Relaxed structures: P6/mmm YB2(10-10) on R-3m RbTbSe2(10-14)

6 cells of YB2(10-10) on 2 of RbTbSe2(10-14), with [1-21-6] along [1-210]; the film is strained by +3.2% and −0.7% in the plane and −0.3% along its normal. The learned potential PET-MAD placed the film on the substrate, for up to three pairs of terminations. DFT then relaxed up to 6 Å on each side of the interface, with the rest of the substrate held and the rest of the film rigid, and the same atoms of each slab alone.

The interface (60 B, 12 Rb, 24 Se, 12 Tb and 30 Y atoms), relaxed in r2SCAN+rVV10:
138
Lattice="-8.4301 0 0 -4.2151 -9.2788 0 0 0 44.8" pbc="T T F"
Se -8.428 -6.862 6.897
Se -4.213 -6.862 6.897
Rb -6.317 -0.346 6.89
Rb -2.102 -0.346 6.89
Se -8.43 -3.053 7.342
Se -4.215 -3.053 7.342
Tb -10.539 -5.053 7.376
Tb -6.324 -5.053 7.376
Se -10.538 -4.981 10.133
Se -6.323 -4.981 10.133
Rb -8.429 -7.693 10.205
Rb -4.214 -7.693 10.205
Tb -8.432 -2.975 10.222
Tb -4.217 -2.975 10.222
Se -6.324 -1.05 10.433
Se -2.109 -1.05 10.433
Se -8.43 -3.075 13.129
Se -4.215 -3.075 13.129
Rb -10.538 -5.744 13.344
Rb -6.323 -5.744 13.344
Tb -6.323 -1.105 13.344
Tb -2.107 -1.105 13.344
Se -8.43 -8.413 13.559
Se -4.215 -8.413 13.559
Se -6.323 -1.161 16.237
Se -2.107 -1.161 16.237
Tb -8.43 -8.469 16.452
Tb -4.215 -8.469 16.452
Rb -8.43 -3.829 16.452
Rb -4.215 -3.829 16.452
Se -10.538 -6.498 16.667
Se -6.323 -6.498 16.667
Se -8.455 -8.551 19.323
Se -4.187 -8.538 19.292
Rb -6.326 -1.984 19.397
Tb -10.528 -6.549 19.54
Tb -6.341 -6.544 19.544
Rb -2.089 -1.954 19.627
Se -8.454 -4.645 19.923
Se -4.175 -4.624 19.856
Se -6.264 -6.813 22.296
Se -6.318 -2.684 22.498
Rb -0.062 -0.08 22.45
Rb -4.223 -0.083 22.606
Se -10.493 -6.668 22.69
Tb -4.274 -4.844 22.806
Tb -8.216 -4.881 23.047
Se -2.089 -2.801 23.029
B -6.114 -3.36 24.324
B -11.032 -6.272 24.691
B -9.552 -3.175 24.789
B -6.167 -4.856 24.946
B -7.423 -7.736 25.106
B -8.125 -0.122 25.178
B -10.267 -4.746 25.535
B -11.692 -7.905 25.56
B -6.793 -6.276 25.621
B -8.798 -1.604 25.611
B -8.025 -9.069 25.729
B -5.495 -3.44 25.805
Y -2.995 -2.338 26.223
Y -6.153 -0.988 26.318
Y -9.303 -7.015 26.47
Y -4.285 -5.588 26.462
Y -7.904 -3.958 26.49
Y -5.708 -8.554 26.571
B -11.676 -7.907 27.445
B -10.287 -4.726 27.422
B -8.833 -1.609 27.437
B -6.776 -6.292 27.513
B -5.353 -3.251 27.492
B -3.923 -0.054 27.473
B -10.977 -6.28 28.416
B -6.061 -4.753 28.449
B -9.584 -3.192 28.385
B -4.635 -1.653 28.399
B -8.143 -0.116 28.403
B -7.457 -7.804 28.463
Y -9.919 -8.621 29.323
Y -4.987 -7.06 29.343
Y -8.529 -5.502 29.327
Y -3.584 -3.965 29.304
Y -7.112 -2.42 29.309
Y -2.186 -0.891 29.323
B -7.458 -7.835 30.273
B -10.97 -6.288 30.273
B -6.053 -4.742 30.273
B -9.565 -3.196 30.273
B -4.648 -1.649 30.273
B -8.16 -0.103 30.273
B -11.674 -7.835 31.244
B -6.756 -6.288 31.244
B -10.269 -4.742 31.244
B -5.351 -3.195 31.244
B -8.864 -1.649 31.244
B -3.946 -0.102 31.244
Y -5.704 -8.61 32.183
Y -9.216 -7.064 32.183
Y -4.299 -5.517 32.183
Y -7.811 -3.971 32.183
Y -2.894 -2.424 32.183
Y -6.406 -0.878 32.183
B -11.673 -7.836 33.117
B -6.755 -6.29 33.117
B -10.268 -4.743 33.117
B -5.35 -3.197 33.117
B -8.863 -1.65 33.117
B -3.945 -0.104 33.117
B -7.457 -7.834 34.068
B -10.97 -6.287 34.068
B -6.052 -4.741 34.068
B -9.565 -3.194 34.068
B -4.647 -1.648 34.068
B -8.16 -0.102 34.068
Y -9.916 -8.609 35.046
Y -4.999 -7.063 35.046
Y -8.511 -5.516 35.046
Y -3.594 -3.97 35.046
Y -7.106 -2.423 35.046
Y -2.188 -0.877 35.046
B -7.458 -7.834 35.982
B -10.97 -6.287 35.982
B -6.053 -4.741 35.982
B -9.565 -3.194 35.982
B -4.648 -1.648 35.982
B -8.16 -0.101 35.982
B -11.672 -7.837 36.878
B -6.754 -6.29 36.878
B -10.267 -4.744 36.878
B -5.349 -3.197 36.878
B -8.862 -1.651 36.878
B -3.944 -0.104 36.878
Y -5.702 -8.61 37.928
Y -9.215 -7.063 37.928
Y -4.297 -5.517 37.928
Y -7.81 -3.97 37.928
Y -2.892 -2.424 37.928
Y -6.405 -0.877 37.928

The strained slab of P6/mmm YB2(10-10) alone (60 B and 30 Y atoms), relaxed in r2SCAN+rVV10:
90
Lattice="-8.4301 0 0 -4.2151 -9.2788 0 0 0 26.88" pbc="T T F"
B -6.292 -5.289 6.805
B -5.65 -3.886 6.809
B -10.961 -6.277 7.202
B -9.559 -3.186 7.227
B -8.143 -0.09 7.207
B -7.515 -7.948 7.294
B -11.663 -7.828 7.666
B -6.848 -6.486 7.697
B -10.272 -4.719 7.678
B -8.847 -1.647 7.687
B -8.071 -9.191 8.023
B -5.356 -3.208 8.126
Y -3.028 -2.324 8.52
Y -6.245 -0.886 8.537
Y -4.402 -5.514 8.615
Y -7.718 -4.043 8.61
Y -5.685 -8.603 8.731
Y -9.211 -7.035 8.742
B -11.664 -7.836 9.631
B -10.274 -4.69 9.605
B -8.857 -1.668 9.606
B -6.773 -6.325 9.685
B -3.947 -0.099 9.727
B -5.313 -3.123 9.762
B -9.559 -3.178 10.534
B -10.985 -6.273 10.58
B -6.054 -4.742 10.638
B -8.135 -0.107 10.573
B -7.448 -7.813 10.663
B -4.641 -1.636 10.652
Y -9.927 -8.599 11.536
Y -4.988 -7.055 11.518
Y -8.517 -5.491 11.517
Y -3.567 -3.962 11.52
Y -7.118 -2.406 11.523
Y -2.169 -0.88 11.533
B -7.452 -7.824 12.468
B -10.964 -6.277 12.468
B -6.047 -4.731 12.468
B -9.559 -3.184 12.468
B -4.642 -1.638 12.468
B -8.154 -0.091 12.468
B -11.668 -7.824 13.439
B -6.75 -6.277 13.439
B -10.263 -4.731 13.439
B -5.345 -3.184 13.439
B -8.858 -1.638 13.439
B -3.94 -0.091 13.439
Y -5.698 -8.599 14.378
Y -9.21 -7.052 14.378
Y -4.293 -5.506 14.378
Y -7.805 -3.959 14.378
Y -2.888 -2.413 14.378
Y -6.4 -0.867 14.378
B -11.667 -7.825 15.312
B -6.749 -6.278 15.312
B -10.262 -4.732 15.312
B -5.344 -3.185 15.312
B -8.857 -1.639 15.312
B -3.939 -0.092 15.312
B -7.451 -7.823 16.263
B -10.964 -6.276 16.263
B -6.046 -4.73 16.263
B -9.559 -3.183 16.263
B -4.641 -1.637 16.263
B -8.154 -0.09 16.263
Y -9.91 -8.598 17.241
Y -4.992 -7.051 17.241
Y -8.505 -5.505 17.241
Y -3.587 -3.958 17.241
Y -7.1 -2.412 17.241
Y -2.182 -0.866 17.241
B -7.452 -7.822 18.177
B -10.964 -6.276 18.177
B -6.046 -4.729 18.177
B -9.559 -3.183 18.177
B -4.641 -1.637 18.177
B -8.154 -0.09 18.177
B -11.666 -7.825 19.073
B -6.748 -6.279 19.073
B -10.261 -4.732 19.073
B -5.343 -3.186 19.073
B -8.856 -1.639 19.073
B -3.938 -0.093 19.073
Y -5.696 -8.598 20.123
Y -9.209 -7.052 20.123
Y -4.291 -5.505 20.123
Y -7.804 -3.959 20.123
Y -2.886 -2.413 20.123
Y -6.399 -0.866 20.123

The interface (60 B, 12 Rb, 24 Se, 12 Tb and 30 Y atoms), relaxed in r2SCAN+rVV10:
138
Lattice="-8.4301 0 0 -4.2151 -9.2788 0 0 0 44.8" pbc="T T F"
Se -8.428 -6.862 6.886
Se -4.213 -6.862 6.886
Rb -6.317 -0.346 6.879
Rb -2.102 -0.346 6.879
Se -8.43 -3.053 7.331
Se -4.215 -3.053 7.331
Tb -10.539 -5.053 7.366
Tb -6.324 -5.053 7.366
Se -10.538 -4.981 10.122
Se -6.323 -4.981 10.122
Rb -8.429 -7.693 10.195
Rb -4.214 -7.693 10.195
Tb -8.432 -2.975 10.212
Tb -4.217 -2.975 10.212
Se -6.324 -1.05 10.423
Se -2.109 -1.05 10.423
Se -8.43 -3.075 13.118
Se -4.215 -3.075 13.118
Rb -10.538 -5.744 13.334
Rb -6.323 -5.744 13.334
Tb -6.323 -1.105 13.334
Tb -2.107 -1.105 13.334
Se -8.43 -8.413 13.549
Se -4.215 -8.413 13.549
Se -6.323 -1.161 16.226
Se -2.107 -1.161 16.226
Tb -8.43 -8.469 16.441
Tb -4.215 -8.469 16.441
Rb -8.43 -3.829 16.441
Rb -4.215 -3.829 16.441
Se -10.538 -6.498 16.657
Se -6.323 -6.498 16.657
Se -8.444 -8.536 19.297
Se -4.226 -8.545 19.327
Tb -10.553 -6.551 19.517
Rb -2.111 -1.97 19.5
Tb -6.335 -6.566 19.579
Rb -6.342 -1.952 19.612
Se -8.43 -4.634 19.771
Se -4.24 -4.609 19.756
Rb -8.425 -9.271 22.434
Se -10.612 -6.709 22.409
Se -6.308 -6.679 22.576
Rb -0.055 -0.113 22.554
Tb -8.442 -4.739 22.747
Tb -4.178 -4.646 22.692
Se -2.088 -2.72 22.765
Se -6.272 -2.749 23.133
B -8.604 -5.13 25.234
Y -10.582 -6.452 25.258
B -3.889 -4.537 25.319
Y -4.258 -1.827 25.295
B -2.196 -0.456 25.366
Y -7.483 -7.47 25.556
B -9.814 -8.967 25.663
Y -1.443 -2.957 25.696
Y -6.514 -4.05 25.801
Y -4.239 -8.867 25.992
B -4.469 -5.763 26.285
B -6.214 -0.936 26.584
B -8.827 -5.222 26.901
B -4.103 -4.022 26.88
B -2.468 -0.527 26.987
B -10.384 -8.267 27.084
B -5.467 -6.692 27.146
B -7.523 -1.906 27.096
B -6.043 -8.149 27.945
B -9.576 -6.632 27.904
B -8.144 -3.442 27.934
B -3.147 -1.893 27.945
B -4.84 -5.112 28.005
B -6.945 -0.381 28.092
Y -8.549 -8.989 28.675
Y -2.207 -4.314 28.743
Y -5.677 -2.728 28.729
Y -3.603 -7.349 28.797
Y -7.174 -5.842 28.827
Y -0.829 -1.206 28.85
B -6.098 -8.159 29.789
B -9.61 -6.627 29.752
B -4.705 -5.076 29.802
B -8.176 -3.5 29.774
B -3.262 -1.994 29.754
B -6.796 -0.424 29.834
B -10.305 -8.165 30.734
B -5.387 -6.619 30.734
B -8.9 -5.072 30.734
B -3.982 -3.526 30.734
B -7.495 -1.979 30.734
B -2.577 -0.433 30.734
Y -4.335 -8.94 31.672
Y -7.847 -7.394 31.672
Y -2.929 -5.847 31.672
Y -6.442 -4.301 31.672
Y -1.524 -2.755 31.672
Y -5.037 -1.208 31.672
B -10.304 -8.165 32.609
B -5.386 -6.619 32.609
B -8.899 -5.072 32.609
B -3.981 -3.526 32.609
B -7.494 -1.979 32.609
B -2.576 -0.433 32.609
B -6.088 -8.166 33.556
B -9.601 -6.619 33.556
B -4.683 -5.073 33.556
B -8.196 -3.526 33.556
B -3.278 -1.98 33.556
B -6.791 -0.433 33.556
Y -8.547 -8.939 34.554
Y -3.629 -7.393 34.554
Y -7.142 -5.846 34.554
Y -2.224 -4.3 34.554
Y -5.737 -2.753 34.554
Y -0.819 -1.207 34.554
B -6.086 -8.165 35.406
B -9.598 -6.618 35.406
B -4.681 -5.072 35.406
B -8.193 -3.525 35.406
B -3.276 -1.979 35.406
B -6.788 -0.432 35.406
B -10.303 -8.169 36.319
B -5.386 -6.623 36.319
B -8.898 -5.076 36.319
B -3.981 -3.53 36.319
B -7.493 -1.983 36.319
B -2.576 -0.437 36.319
Y -4.34 -8.94 37.687
Y -7.852 -7.393 37.687
Y -2.935 -5.847 37.687
Y -6.447 -4.3 37.687
Y -1.53 -2.754 37.687
Y -5.042 -1.207 37.687
B -10.315 -8.165 37.949
B -5.397 -6.619 37.949
B -8.91 -5.072 37.949
B -3.992 -3.526 37.949
B -7.505 -1.979 37.949
B -2.587 -0.433 37.949

The strained slab of P6/mmm YB2(10-10) alone (60 B and 30 Y atoms), relaxed in r2SCAN+rVV10:
90
Lattice="-8.4301 0 0 -4.2151 -9.2788 0 0 0 25.92" pbc="T T F"
Y -10.626 -6.474 6.456
Y -4.303 -1.835 6.457
B -8.514 -5.385 6.683
B -2.191 -0.745 6.683
B -10.039 -9.09 7.033
B -3.716 -4.451 7.033
Y -7.69 -7.74 7.239
Y -9.798 -3.1 7.239
Y -4.326 -8.889 7.351
Y -6.433 -4.25 7.351
B -4.35 -5.875 7.693
B -6.458 -1.236 7.693
B -8.913 -5.542 8.236
B -2.59 -0.903 8.235
B -10.325 -8.255 8.488
B -4.003 -3.615 8.488
B -5.484 -6.621 8.563
B -7.592 -1.982 8.563
B -9.576 -6.779 9.295
B -3.253 -2.14 9.295
B -6.052 -7.999 9.445
B -4.847 -5.032 9.414
B -8.159 -3.359 9.445
B -6.955 -0.392 9.414
Y -8.519 -9.054 10.154
Y -3.624 -7.38 10.192
Y -7.243 -5.824 10.243
Y -2.196 -4.415 10.154
Y -5.731 -2.74 10.192
Y -0.92 -1.184 10.243
B -6.104 -8.129 11.216
B -9.634 -6.7 11.186
B -4.712 -5.097 11.218
B -8.212 -3.49 11.216
B -3.312 -2.061 11.186
B -6.82 -0.458 11.218
B -10.33 -8.187 12.156
B -5.412 -6.641 12.156
B -8.925 -5.095 12.156
B -4.007 -3.548 12.156
B -7.519 -2.002 12.156
B -2.602 -0.455 12.156
Y -4.359 -8.963 13.095
Y -7.872 -7.416 13.095
Y -2.954 -5.87 13.095
Y -6.467 -4.323 13.095
Y -1.549 -2.777 13.095
Y -5.062 -1.23 13.095
B -10.328 -8.188 14.032
B -5.411 -6.641 14.032
B -8.923 -5.095 14.032
B -4.006 -3.548 14.032
B -7.518 -2.002 14.032
B -2.601 -0.455 14.032
B -6.113 -8.188 14.978
B -9.625 -6.641 14.978
B -4.708 -5.095 14.978
B -8.22 -3.548 14.978
B -3.303 -2.002 14.978
B -6.815 -0.456 14.978
Y -8.572 -8.962 15.976
Y -3.654 -7.415 15.976
Y -7.167 -5.869 15.976
Y -2.249 -4.322 15.976
Y -5.762 -2.776 15.976
Y -0.844 -1.229 15.976
B -6.111 -8.187 16.828
B -9.623 -6.641 16.828
B -4.705 -5.094 16.828
B -8.218 -3.548 16.828
B -3.3 -2.001 16.828
B -6.813 -0.455 16.828
B -10.328 -8.191 17.742
B -5.41 -6.645 17.742
B -8.923 -5.098 17.742
B -4.005 -3.552 17.742
B -7.518 -2.006 17.742
B -2.6 -0.459 17.742
Y -4.365 -8.962 19.109
Y -7.877 -7.415 19.109
Y -2.96 -5.869 19.109
Y -6.472 -4.322 19.109
Y -1.555 -2.776 19.109
Y -5.067 -1.229 19.109
B -10.339 -8.188 19.372
B -5.422 -6.641 19.372
B -8.934 -5.095 19.372
B -4.017 -3.548 19.372
B -7.529 -2.002 19.372
B -2.612 -0.455 19.372

The interface (60 B, 12 Rb, 24 Se, 12 Tb and 30 Y atoms), relaxed in r2SCAN+rVV10:
138
Lattice="-8.4301 0 0 -4.2151 -9.2788 0 0 0 44.8" pbc="T T F"
Se -8.428 -6.862 6.579
Se -4.213 -6.862 6.579
Rb -6.317 -0.346 6.572
Rb -2.102 -0.346 6.572
Se -8.43 -3.053 7.024
Se -4.215 -3.053 7.024
Tb -10.539 -5.053 7.058
Tb -6.324 -5.053 7.058
Se -10.538 -4.981 9.814
Se -6.323 -4.981 9.814
Rb -8.429 -7.693 9.887
Rb -4.214 -7.693 9.887
Tb -8.432 -2.975 9.904
Tb -4.217 -2.975 9.904
Se -6.324 -1.05 10.115
Se -2.109 -1.05 10.115
Se -8.43 -3.075 12.811
Se -4.215 -3.075 12.811
Rb -10.538 -5.744 13.026
Rb -6.323 -5.744 13.026
Tb -6.323 -1.105 13.026
Tb -2.107 -1.105 13.026
Se -8.43 -8.413 13.241
Se -4.215 -8.413 13.241
Se -6.323 -1.161 15.918
Se -2.107 -1.161 15.918
Tb -8.43 -8.469 16.134
Tb -4.215 -8.469 16.134
Rb -8.43 -3.829 16.134
Rb -4.215 -3.829 16.134
Se -10.538 -6.498 16.349
Se -6.323 -6.498 16.349
Se -8.416 -8.559 19.021
Se -4.201 -8.556 19.018
Tb -10.525 -6.597 19.218
Tb -6.305 -6.606 19.229
Rb -6.303 -1.959 19.24
Rb -2.088 -1.966 19.171
Se -8.401 -4.636 19.398
Se -4.203 -4.634 19.413
Rb -4.222 -9.268 22.139
Rb -4.223 -0.039 22.15
Se -10.525 -6.662 22.221
Tb -8.383 -4.735 22.18
Tb -4.089 -4.613 22.208
Se -6.303 -6.638 22.345
Se -1.971 -2.731 22.504
Se -6.201 -2.805 22.753
Y -7.382 -7.879 25.328
Y -10.947 -6.409 25.262
Y -6.113 -4.806 25.288
Y -9.678 -3.209 25.323
Y -4.736 -1.771 25.332
Y -8.145 -0.209 25.474
B -9.92 -8.681 26.362
B -4.993 -7.131 26.386
B -8.527 -5.573 26.367
B -3.637 -4.09 26.363
B -7.16 -2.522 26.436
B -2.216 -0.936 26.385
B -9.216 -7.148 27.24
B -4.314 -5.606 27.248
B -5.721 -8.689 27.294
B -7.833 -4.04 27.272
B -2.932 -2.493 27.268
B -6.426 -0.973 27.31
Y -11.677 -7.913 28.188
Y -6.768 -6.364 28.174
Y -10.294 -4.827 28.168
Y -5.38 -3.288 28.182
Y -8.895 -1.733 28.204
Y -3.965 -0.182 28.175
B -9.228 -7.131 29.134
B -4.312 -5.598 29.138
B -7.838 -4.068 29.149
B -2.919 -2.518 29.139
B -5.723 -8.682 29.154
B -6.416 -0.957 29.161
B -9.936 -8.696 30.102
B -5.021 -7.149 30.098
B -8.531 -5.598 30.095
B -3.611 -4.052 30.094
B -7.124 -2.503 30.105
B -2.211 -0.956 30.104
Y -7.478 -7.919 31.049
Y -10.991 -6.373 31.049
Y -6.073 -4.826 31.049
Y -9.586 -3.28 31.049
Y -4.668 -1.733 31.049
Y -8.181 -0.187 31.049
B -9.935 -8.691 31.985
B -5.017 -7.144 31.985
B -8.53 -5.598 31.985
B -3.612 -4.051 31.985
B -7.125 -2.505 31.985
B -2.207 -0.958 31.985
B -5.721 -8.69 32.956
B -9.233 -7.144 32.956
B -4.316 -5.597 32.956
B -7.828 -4.051 32.956
B -2.911 -2.505 32.956
B -6.423 -0.958 32.956
Y -11.692 -7.919 33.897
Y -6.774 -6.372 33.897
Y -10.287 -4.826 33.897
Y -5.369 -3.279 33.897
Y -8.882 -1.733 33.897
Y -3.964 -0.186 33.897
B -5.719 -8.691 34.82
B -9.232 -7.145 34.82
B -4.314 -5.598 34.82
B -7.827 -4.052 34.82
B -2.909 -2.506 34.82
B -6.422 -0.959 34.82
B -9.934 -8.687 35.776
B -5.016 -7.141 35.776
B -8.529 -5.595 35.776
B -3.611 -4.048 35.776
B -7.124 -2.502 35.776
B -2.206 -0.955 35.776
Y -7.472 -7.916 36.742
Y -10.984 -6.37 36.742
Y -6.067 -4.823 36.742
Y -9.579 -3.277 36.742
Y -4.662 -1.73 36.742
Y -8.174 -0.184 36.742
B -9.931 -8.69 37.759
B -5.014 -7.143 37.759
B -8.526 -5.597 37.759
B -3.609 -4.05 37.759
B -7.121 -2.504 37.759
B -2.204 -0.957 37.759
B -5.716 -8.69 38.24
B -9.228 -7.144 38.24
B -4.311 -5.597 38.24
B -7.823 -4.051 38.24
B -2.905 -2.505 38.24
B -6.418 -0.958 38.24

The strained slab of P6/mmm YB2(10-10) alone (60 B and 30 Y atoms), relaxed in r2SCAN+rVV10:
90
Lattice="-8.4301 0 0 -4.2151 -9.2788 0 0 0 26.88" pbc="T T F"
Y -7.459 -7.937 7.035
Y -10.972 -6.39 7.035
Y -6.054 -4.844 7.035
Y -9.567 -3.297 7.035
Y -4.649 -1.751 7.035
Y -8.162 -0.204 7.035
B -9.918 -8.71 8.04
B -5 -7.164 8.04
B -8.513 -5.617 8.04
B -3.595 -4.071 8.04
B -7.108 -2.524 8.04
B -2.19 -0.978 8.04
B -5.703 -8.71 8.934
B -9.216 -7.164 8.934
B -4.298 -5.617 8.934
B -7.81 -4.071 8.934
B -2.893 -2.524 8.934
B -6.405 -0.978 8.934
Y -11.674 -7.937 9.847
Y -6.757 -6.391 9.847
Y -10.269 -4.844 9.847
Y -5.352 -3.297 9.847
Y -8.864 -1.751 9.847
Y -3.947 -0.205 9.847
B -5.703 -8.71 10.812
B -9.215 -7.164 10.812
B -4.298 -5.617 10.812
B -7.81 -4.071 10.812
B -2.893 -2.524 10.812
B -6.405 -0.978 10.812
B -9.918 -8.71 11.763
B -5 -7.163 11.763
B -8.513 -5.617 11.763
B -3.595 -4.071 11.763
B -7.108 -2.524 11.763
B -2.19 -0.978 11.763
Y -7.46 -7.938 12.717
Y -10.972 -6.391 12.717
Y -6.055 -4.845 12.717
Y -9.567 -3.298 12.717
Y -4.65 -1.752 12.717
Y -8.162 -0.205 12.717
B -9.916 -8.709 13.654
B -4.999 -7.162 13.654
B -8.511 -5.616 13.654
B -3.594 -4.069 13.654
B -7.106 -2.523 13.654
B -2.189 -0.977 13.654
B -5.702 -8.709 14.625
B -9.215 -7.162 14.625
B -4.297 -5.616 14.625
B -7.81 -4.069 14.625
B -2.893 -2.523 14.625
B -6.405 -0.976 14.625
Y -11.674 -7.937 15.565
Y -6.756 -6.391 15.565
Y -10.269 -4.844 15.565
Y -5.351 -3.297 15.565
Y -8.864 -1.751 15.565
Y -3.946 -0.205 15.565
B -5.701 -8.71 16.489
B -9.213 -7.163 16.489
B -4.296 -5.617 16.489
B -7.808 -4.07 16.489
B -2.891 -2.524 16.489
B -6.403 -0.977 16.489
B -9.915 -8.706 17.445
B -4.998 -7.159 17.445
B -8.51 -5.613 17.445
B -3.593 -4.066 17.445
B -7.105 -2.52 17.445
B -2.188 -0.973 17.445
Y -7.454 -7.935 18.411
Y -10.966 -6.388 18.411
Y -6.048 -4.842 18.411
Y -9.561 -3.295 18.411
Y -4.644 -1.749 18.411
Y -8.156 -0.202 18.411
B -9.913 -8.708 19.427
B -4.995 -7.161 19.427
B -8.508 -5.615 19.427
B -3.59 -4.068 19.427
B -7.103 -2.522 19.427
B -2.185 -0.975 19.427
B -5.697 -8.709 19.909
B -9.21 -7.162 19.909
B -4.292 -5.616 19.909
B -7.805 -4.069 19.909
B -2.887 -2.523 19.909
B -6.4 -0.976 19.909
